Relaxed structures: Pnnm RuSb2(101) on Pa-3 MgTe2(110)

3 cells of RuSb2(101) on 2 of MgTe2(110), with [10-1] along [001]; the film is strained by +4.1% and −0.8% in the plane and −0.7% along its normal. The learned potential PET-MAD placed the film on the substrate, for up to three pairs of terminations. DFT then relaxed up to 6 Å on each side of the interface, with the rest of the substrate held and the rest of the film rigid, and the same atoms of each slab alone.

The interface (36 Mg, 48 Ru, 96 Sb and 72 Te atoms), relaxed in r2SCAN+rVV10:
252
Lattice="7.0431 0 0 0 19.9209 0 0 0 57.6" pbc="T T F"
Te 4.68 4.923 6.779
Te 4.68 14.883 6.779
Te 2.595 1.087 7.934
Te 4.367 8.888 7.853
Te 2.595 11.047 7.934
Te 4.367 18.849 7.853
Mg 7.023 5.008 8.325
Mg 7.023 14.968 8.325
Mg 6.939 0.112 8.412
Mg 6.939 10.073 8.412
Te 2.855 5.048 8.882
Te 2.855 15.009 8.882
Te 6.169 2.602 9.415
Te 6.169 12.563 9.415
Mg 3.378 2.477 10.404
Mg 3.574 7.519 10.353
Mg 3.378 12.437 10.404
Mg 3.574 17.48 10.353
Te 0.875 8.564 10.534
Te 0.875 18.525 10.534
Te 6.234 6.386 10.613
Te 6.234 16.347 10.613
Te 0.774 2.488 11.666
Te 0.774 12.449 11.666
Te 4.297 0.016 11.811
Te 4.297 9.976 11.811
Mg 0 0 12.961
Te 4.319 3.852 12.961
Mg 0 4.98 12.961
Te 2.724 6.108 12.961
Mg 0 9.96 12.961
Te 4.319 13.813 12.961
Mg 0 14.941 12.961
Te 2.724 16.068 12.961
Te 2.724 0 14.089
Te 2.724 9.96 14.089
Te 6.246 7.47 14.323
Te 6.246 17.431 14.323
Te 6.246 1.362 15.451
Mg 3.522 2.49 15.451
Te 0.797 3.618 15.451
Mg 3.522 7.47 15.451
Te 6.246 11.323 15.451
Mg 3.522 12.45 15.451
Te 0.797 13.578 15.451
Mg 3.522 17.431 15.451
Te 0.797 7.47 16.579
Te 0.797 17.431 16.579
Te 4.319 4.98 16.813
Te 4.319 14.941 16.813
Mg 0 0 17.941
Te 2.724 1.128 17.941
Mg 0 4.98 17.941
Te 4.319 8.832 17.941
Mg 0 9.96 17.941
Te 2.724 11.088 17.941
Mg 0 14.941 17.941
Te 4.319 18.793 17.941
Te 2.724 4.98 19.069
Te 2.724 14.941 19.069
Te 6.246 2.49 19.303
Te 6.246 12.45 19.303
Mg 3.522 2.49 20.431
Te 6.246 6.342 20.431
Mg 3.522 7.47 20.431
Te 0.797 8.598 20.431
Mg 3.522 12.45 20.431
Te 6.246 16.303 20.431
Mg 3.522 17.431 20.431
Te 0.797 18.559 20.431
Te 0.797 2.49 21.559
Te 0.797 12.45 21.559
Te 4.319 0 21.793
Te 4.319 9.96 21.793
Mg 0 0 22.921
Te 4.319 3.852 22.921
Mg 0 4.98 22.921
Te 2.724 6.108 22.921
Mg 0 9.96 22.921
Te 4.319 13.813 22.921
Mg 0 14.941 22.921
Te 2.724 16.068 22.921
Te 2.783 0.001 24.103
Te 2.731 9.88 24.066
Te 6.323 17.454 24.226
Te 6.141 7.47 24.445
Te 0.927 3.568 25.157
Te 6.264 1.392 25.337
Mg 3.651 12.344 25.346
Te 0.92 13.467 25.324
Mg 3.624 17.334 25.367
Te 6.333 11.243 25.539
Mg 3.625 2.56 25.575
Mg 3.42 7.339 25.554
Te 0.884 17.342 26.493
Te 4.552 14.788 26.593
Te 0.741 7.706 26.726
Mg 6.691 5.169 27.131
Te 3.941 4.991 27.188
Mg 0.133 14.787 27.722
Te 4.478 18.903 27.668
Mg 0.133 19.888 27.673
Te 2.804 11.109 27.858
Te 2.664 1.28 28.235
Te 3.853 8.542 28.303
Mg 6.864 10.295 28.387
Te 0.002 2.938 28.673
Te 2.822 15.394 28.652
Sb 4.074 5.31 30.247
Sb 0.422 13.335 30.222
Sb 4.024 11.935 30.422
Sb 0.561 6.71 30.453
Sb 3.992 18.547 30.49
Sb 0.41 0.046 30.591
Ru 3.066 7.688 30.81
Ru 2.982 1.01 30.949
Ru 6.586 4.375 30.878
Ru 6.492 11.024 30.971
Ru 2.99 14.275 30.984
Ru 6.455 17.64 31.069
Sb 5.398 1.936 31.347
Sb 1.972 3.417 31.28
Sb 5.479 8.637 31.277
Sb 1.884 10.068 31.272
Sb 5.4 15.227 31.286
Sb 1.85 16.66 31.382
Sb 5.564 5.251 33.149
Sb 2.05 6.735 33.128
Sb 2.027 0.096 33.205
Sb 5.553 11.883 33.223
Sb 1.998 13.34 33.165
Sb 5.545 18.532 33.26
Ru 1.026 4.337 33.637
Ru 4.521 7.635 33.645
Ru 4.523 1.029 33.716
Ru 1.013 10.945 33.69
Ru 4.528 14.282 33.695
Ru 1.028 17.596 33.7
Sb 7.003 1.953 34.148
Sb 3.495 3.404 34.144
Sb 7.008 8.569 34.135
Sb 3.484 10.032 34.132
Sb 7.003 15.196 34.138
Sb 3.489 16.646 34.172
Sb 3.577 0.081 35.962
Sb 0.071 5.243 35.972
Sb 3.577 6.721 35.962
Sb 0.071 11.884 35.972
Sb 3.577 13.362 35.962
Sb 0.071 18.524 35.972
Ru 6.088 1.001 36.463
Ru 2.568 4.319 36.463
Ru 6.088 7.641 36.463
Ru 2.568 10.959 36.463
Ru 6.088 14.281 36.463
Ru 2.568 17.599 36.463
Sb 1.554 1.92 36.962
Sb 5.062 3.396 36.954
Sb 1.554 8.56 36.962
Sb 5.062 10.036 36.954
Sb 1.554 15.201 36.962
Sb 5.062 16.677 36.954
Sb 5.154 0.081 38.762
Sb 1.649 5.243 38.772
Sb 5.154 6.721 38.762
Sb 1.649 11.884 38.772
Sb 5.154 13.362 38.762
Sb 1.649 18.524 38.772
Ru 0.622 1.001 39.263
Ru 4.145 4.319 39.263
Ru 0.622 7.641 39.263
Ru 4.145 10.959 39.263
Ru 0.622 14.281 39.263
Ru 4.145 17.599 39.263
Sb 3.131 1.92 39.763
Sb 6.639 3.396 39.755
Sb 3.131 8.56 39.763
Sb 6.639 10.036 39.755
Sb 3.131 15.201 39.763
Sb 6.639 16.677 39.755
Sb 6.731 0.081 41.563
Sb 3.225 5.243 41.573
Sb 6.731 6.721 41.563
Sb 3.225 11.884 41.573
Sb 6.731 13.362 41.563
Sb 3.225 18.524 41.573
Ru 2.199 1.001 42.064
Ru 5.722 4.319 42.064
Ru 2.199 7.641 42.064
Ru 5.722 10.959 42.064
Ru 2.199 14.281 42.064
Ru 5.722 17.599 42.064
Sb 4.708 1.92 42.563
Sb 1.173 3.396 42.555
Sb 4.708 8.56 42.563
Sb 1.173 10.036 42.555
Sb 4.708 15.201 42.563
Sb 1.173 16.677 42.555
Sb 1.265 0.081 44.363
Sb 4.803 5.243 44.373
Sb 1.265 6.721 44.363
Sb 4.803 11.884 44.373
Sb 1.265 13.362 44.363
Sb 4.803 18.524 44.373
Ru 3.776 1.001 44.864
Ru 0.256 4.319 44.864
Ru 3.776 7.641 44.864
Ru 0.256 10.959 44.864
Ru 3.776 14.281 44.864
Ru 0.256 17.599 44.864
Sb 6.285 1.92 45.364
Sb 2.75 3.396 45.356
Sb 6.285 8.56 45.364
Sb 2.75 10.036 45.356
Sb 6.285 15.201 45.364
Sb 2.75 16.677 45.356
Sb 2.863 0.07 47.185
Sb 6.384 5.245 47.193
Sb 2.863 6.71 47.185
Sb 6.384 11.885 47.193
Sb 2.863 13.351 47.185
Sb 6.384 18.526 47.193
Ru 5.32 0.982 47.636
Ru 1.8 4.335 47.636
Ru 5.32 7.622 47.636
Ru 1.8 10.976 47.636
Ru 5.32 14.263 47.636
Ru 1.8 17.616 47.636
Sb 0.796 1.934 48.101
Sb 4.317 3.381 48.1
Sb 0.796 8.575 48.101
Sb 4.317 10.022 48.1
Sb 0.796 15.215 48.101
Sb 4.317 16.662 48.1
Sb 4.49 0.053 50.113
Sb 0.972 5.26 50.12
Sb 4.49 6.694 50.113
Sb 0.972 11.9 50.12
Sb 4.49 13.334 50.113
Sb 0.972 18.54 50.12
Ru 6.955 1.079 50.325
Ru 3.434 4.241 50.325
Ru 6.955 7.72 50.325
Ru 3.434 10.881 50.325
Ru 6.955 14.36 50.325
Ru 3.434 17.521 50.325
Sb 2.345 1.951 50.861
Sb 5.864 3.366 50.865
Sb 2.345 8.591 50.861
Sb 5.864 10.007 50.865
Sb 2.345 15.232 50.861
Sb 5.864 16.647 50.865

The strained slab of Pnnm RuSb2(101) alone (48 Ru and 96 Sb atoms), relaxed in r2SCAN+rVV10:
144
Lattice="7.0431 0 0 0 19.9209 0 0 0 33.6" pbc="T T F"
Sb 0.496 0.001 6.59
Sb 4.019 5.252 6.595
Sb 0.496 6.641 6.591
Sb 4.019 11.892 6.595
Sb 0.496 13.282 6.59
Sb 4.019 18.532 6.595
Ru 2.934 0.89 7.126
Ru 6.455 4.364 7.126
Ru 2.934 7.53 7.126
Ru 6.455 11.004 7.126
Ru 2.934 14.17 7.125
Ru 6.455 17.645 7.127
Sb 5.398 1.911 7.384
Sb 1.875 3.342 7.383
Sb 5.398 8.552 7.384
Sb 1.875 9.982 7.383
Sb 5.398 15.192 7.384
Sb 1.875 16.622 7.383
Sb 2.036 0.038 9.348
Sb 2.036 6.678 9.348
Sb 2.036 13.318 9.348
Sb 5.562 5.215 9.353
Sb 5.562 11.856 9.352
Sb 5.562 18.496 9.353
Ru 4.55 0.981 9.814
Ru 1.03 4.272 9.816
Ru 4.55 7.621 9.814
Ru 1.03 10.912 9.816
Ru 4.55 14.262 9.814
Ru 1.03 17.552 9.816
Sb 7.008 1.901 10.276
Sb 3.487 3.353 10.272
Sb 7.008 8.541 10.276
Sb 3.487 9.993 10.272
Sb 7.008 15.182 10.276
Sb 3.487 16.633 10.272
Sb 3.584 0.047 12.1
Sb 0.079 5.209 12.11
Sb 3.584 6.687 12.1
Sb 0.079 11.849 12.11
Sb 3.584 13.327 12.1
Sb 0.079 18.489 12.11
Ru 6.095 0.967 12.601
Ru 2.576 4.284 12.601
Ru 6.095 7.607 12.601
Ru 2.576 10.925 12.601
Ru 6.095 14.247 12.601
Ru 2.576 17.565 12.601
Sb 1.562 1.886 13.101
Sb 5.069 3.362 13.092
Sb 1.562 8.526 13.101
Sb 5.069 10.002 13.092
Sb 1.562 15.166 13.101
Sb 5.069 16.642 13.092
Sb 5.161 0.047 14.9
Sb 1.656 5.209 14.91
Sb 5.161 6.687 14.9
Sb 1.656 11.849 14.91
Sb 5.161 13.327 14.9
Sb 1.656 18.489 14.91
Ru 0.629 0.967 15.401
Ru 4.153 4.284 15.401
Ru 0.629 7.607 15.401
Ru 4.153 10.925 15.401
Ru 0.629 14.247 15.401
Ru 4.153 17.565 15.401
Sb 3.139 1.886 15.901
Sb 6.646 3.362 15.893
Sb 3.139 8.526 15.901
Sb 6.646 10.002 15.893
Sb 3.139 15.166 15.901
Sb 6.646 16.642 15.893
Sb 6.738 0.047 17.701
Sb 3.233 5.209 17.711
Sb 6.738 6.687 17.701
Sb 3.233 11.849 17.711
Sb 6.738 13.327 17.701
Sb 3.233 18.489 17.711
Ru 2.206 0.967 18.202
Ru 5.73 4.284 18.202
Ru 2.206 7.607 18.202
Ru 5.73 10.925 18.202
Ru 2.206 14.247 18.202
Ru 5.73 17.565 18.202
Sb 4.716 1.886 18.701
Sb 1.18 3.362 18.693
Sb 4.716 8.526 18.701
Sb 1.18 10.002 18.693
Sb 4.716 15.166 18.701
Sb 1.18 16.642 18.693
Sb 1.272 0.047 20.501
Sb 4.81 5.209 20.511
Sb 1.272 6.687 20.501
Sb 4.81 11.849 20.511
Sb 1.272 13.327 20.501
Sb 4.81 18.489 20.511
Ru 3.783 0.967 21.002
Ru 0.264 4.284 21.002
Ru 3.783 7.607 21.002
Ru 0.264 10.925 21.002
Ru 3.783 14.247 21.002
Ru 0.264 17.565 21.002
Sb 6.293 1.886 21.502
Sb 2.757 3.362 21.494
Sb 6.293 8.526 21.502
Sb 2.757 10.002 21.494
Sb 6.293 15.166 21.502
Sb 2.757 16.642 21.494
Sb 2.871 0.036 23.323
Sb 6.392 5.211 23.331
Sb 2.871 6.676 23.323
Sb 6.392 11.851 23.331
Sb 2.871 13.316 23.323
Sb 6.392 18.491 23.331
Ru 5.328 0.948 23.774
Ru 1.807 4.301 23.774
Ru 5.328 7.588 23.774
Ru 1.807 10.941 23.774
Ru 5.328 14.228 23.774
Ru 1.807 17.581 23.774
Sb 0.804 1.9 24.239
Sb 4.324 3.347 24.238
Sb 0.804 8.54 24.239
Sb 4.324 9.987 24.238
Sb 0.804 15.181 24.239
Sb 4.324 16.628 24.238
Sb 4.498 0.019 26.251
Sb 0.979 5.225 26.258
Sb 4.498 6.659 26.251
Sb 0.979 11.866 26.258
Sb 4.498 13.299 26.251
Sb 0.979 18.506 26.258
Ru 6.963 1.045 26.463
Ru 3.442 4.207 26.463
Ru 6.963 7.685 26.463
Ru 3.442 10.847 26.463
Ru 6.963 14.326 26.463
Ru 3.442 17.487 26.463
Sb 2.353 1.917 26.999
Sb 5.871 3.332 27.003
Sb 2.353 8.557 26.999
Sb 5.871 9.972 27.003
Sb 2.353 15.197 26.999
Sb 5.871 16.613 27.003
